Relaxed crystal structures

RbGeI3 (Pna21), relaxed in r2SCAN+rVV10:
{"group": "Pna2_1", "cell": {"a": 8.65, "b": 7.941, "c": 11.835}, "sites": [["Rb", "4a", 0.093, 0.9583, 0.25], ["Ge", "4a", 0.0351, 0.4791, 0.0212], ["I", "4a", 0.5051, 0.0854, 0.249], ["I", "4a", 0.3004, 0.6772, 0.0391], ["I", "4a", 0.6883, 0.3139, 0.9645]]}

RbGeBr3 (R3c), relaxed in r2SCAN+rVV10:
{"group": "R3c", "cell": {"a": 7.816, "c": 19.007}, "sites": [["Rb", "6a", 0, 0, 0.27], ["Ge", "6a", 0, 0, 0.0271], ["Br", "18b", 0.2094, 0.3187, 0.0975]]}

KGeBr3 (R3c), relaxed in r2SCAN+rVV10:
{"group": "R3c", "cell": {"a": 7.612, "c": 20.219}, "sites": [["K", "6a", 0, 0, 0.275], ["Ge", "6a", 0, 0, -0.0022], ["Br", "18b", 0.2439, 0.3191, 0.062]]}

RbGeBr3 (Pc), relaxed in r2SCAN+rVV10:
{"group": "Pc", "cell": {"a": 5.648, "b": 7.611, "c": 7.886, "beta": 91.53}, "sites": [["Rb", "2a", 0, 0.2309, 0], ["Ge", "2a", 0.4763, 0.2629, 0.5082], ["Br", "2a", 0.0234, 0.2578, 0.4813], ["Br", "2a", 0.4964, 0.0688, 0.7736], ["Br", "2a", 0.503, 0.4457, 0.1619]]}

RbGeCl3 (R3c), relaxed in r2SCAN+rVV10:
{"group": "R3c", "cell": {"a": 7.882, "c": 16.491}, "sites": [["Rb", "6a", 0, 0, 0.27], ["Ge", "6a", 0, 0, 0.0151], ["Cl", "18b", 0.2188, 0.2766, 0.0925]]}

RbGeBr3 (Pc), relaxed in r2SCAN+rVV10:
{"group": "Pc", "cell": {"a": 11.159, "b": 7.339, "c": 8.294, "beta": 91.61}, "sites": [["Rb", "2a", 0, 0.2075, 0.02], ["Rb", "2a", 0.5006, 0.2829, 0.8527], ["Ge", "2a", 0.2387, 0.2698, 0.4733], ["Ge", "2a", 0.7419, 0.2575, 0.4699], ["Br", "2a", 0.0169, 0.3328, 0.4258], ["Br", "2a", 0.2124, 0.0834, 0.7305], ["Br", "2a", 0.2882, 0.4363, 0.12], ["Br", "2a", 0.5187, 0.1835, 0.4474], ["Br", "2a", 0.7155, 0.4442, 0.1198], ["Br", "2a", 0.7868, 0.0729, 0.7253]]}

RbGeBr3 (Cc), relaxed in r2SCAN+rVV10:
{"group": "Cc", "cell": {"a": 14.24, "b": 7.767, "c": 7.821, "beta": 128.37}, "sites": [["Rb", "4a", 0, 0.2434, 0.936], ["Ge", "4a", 0.2325, 0.261, 0.6894], ["Br", "4a", 0.0076, 0.3013, 0.4223], ["Br", "4a", 0.2269, 0.0625, 0.9447], ["Br", "4a", 0.2737, 0.4651, 0.4038]]}

RbGeBr3 (Pc), relaxed in r2SCAN+rVV10:
{"group": "Pc", "cell": {"a": 7.71, "b": 7.922, "c": 13.367, "beta": 123.75}, "sites": [["Rb", "2a", 0, 0.1741, 0], ["Rb", "2a", 0.4505, 0.3182, 0.4935], ["Ge", "2a", 0.1908, 0.2504, 0.7417], ["Ge", "2a", 0.6929, 0.2362, 0.2299], ["Br", "2a", 0.078, 0.0298, 0.2842], ["Br", "2a", 0.4049, 0.4288, 0.2085], ["Br", "2a", 0.5065, 0.0401, 0.7103], ["Br", "2a", 0.5689, 0.2534, 0.0106], ["Br", "2a", 0.9194, 0.2524, 0.5153], ["Br", "2a", 0.9792, 0.4394, 0.79]]}
